Relaxed point defects in MnNaBeF5 (P-1)

Each is one defect in a periodic cell, named by the atoms that it adds and removes. Nearby atoms may have rearranged, and its site needn't be the most stable one. Unless it was free, the lattice is the bulk crystal's, which may come from another functional.

One Mn vacancy (Be10F50Mn9Na10, net moment 3 μB), relaxed in r2SCAN+U:
79
Lattice="-0.1778 -7.5328 6.8037 -9.3291 -5.2914 0.0444 -10.0053 -13.6362 -6.7876" pbc="T T T"
F -13.888 -14.58 -5.613
F -11.087 -13.879 -5.452
Be -13.814 -16 -4.975
Na -16.918 -17.902 -4.636
F -15.266 -16.313 -4.422
Na -12.861 -12.902 -4.449
F -8.787 -10.62 -3.933
F -12.882 -16.086 -3.776
Mn -6.983 -9.487 -3.415
Mn -14.736 -20.024 -3.332
F -8.834 -13.426 -2.972
F -12.934 -18.892 -2.815
F -14.567 -13.637 -2.746
F -8.204 -7.886 -2.525
F -10.498 -18.453 -2.423
Na -18.186 -21.898 -2.256
F -15.781 -18.49 -2.279
F -12.164 -13.156 -2.317
Na -14.131 -16.898 -2.07
Na -10.328 -11.945 -2.048
Na -6.381 -6.39 -1.99
Be -7.904 -13.513 -1.773
Be -9.538 -8.257 -1.799
Be -11.841 -18.812 -1.726
F -6.65 -10.443 -1.663
F -14.395 -21.009 -1.592
Be -13.433 -13.566 -1.633
F -12.015 -10.436 -1.574
F -10.631 -15.631 -1.293
F -7.83 -14.933 -1.134
F -9.384 -9.593 -1.089
F -11.641 -20.215 -1.024
F -13.239 -14.963 -0.853
F -16.238 -23.026 -0.835
F -9.957 -7.072 -0.84
F -12.29 -17.694 -0.722
F -8.412 -12.483 -0.717
F -4.632 -7.202 -0.676
Mn -7.813 -10.578 0.017
Mn -3.9 -5.299 0.023
Mn -15.612 -21.169 0.051
Mn -11.711 -15.868 0.07
F -7.08 -8.675 0.718
F -9.606 -19.35 0.778
F -3.303 -3.394 0.757
F -14.985 -19.314 0.939
F -11.087 -14.094 0.926
F -7.802 -6.205 0.936
F -10.258 -16.829 1.08
F -11.659 -11.574 1.174
F -6.206 -11.513 1.19
F -12.798 -16.1 1.552
F -7.504 -16.037 1.647
F -9.026 -10.732 1.659
Be -7.609 -7.6 1.716
F -5.065 -5.433 1.702
Be -10.057 -18.232 1.782
Be -11.506 -12.909 1.885
Be -6.058 -12.902 1.858
Na -5.335 -9.487 2.035
Na -9.188 -14.749 2.099
Na -1.385 -3.931 2.088
F -8.879 -8.01 2.399
F -11.401 -18.591 2.477
F -7.419 -13.199 2.634
F -3.511 -7.989 2.565
F -6.476 -7.531 2.832
F -10.378 -12.911 2.994
F -4.957 -12.914 2.985
Mn -8.667 -11.627 3.419
Mn -12.553 -17.074 3.471
F -10.845 -15.789 3.896
F -6.934 -10.494 3.861
F -4.471 -10.211 4.212
Na -2.701 -8.657 4.743
Be -5.832 -10.508 4.988
F -8.424 -12.6 5.336
F -5.684 -11.899 5.654
Mn -9.511 -12.832 6.82
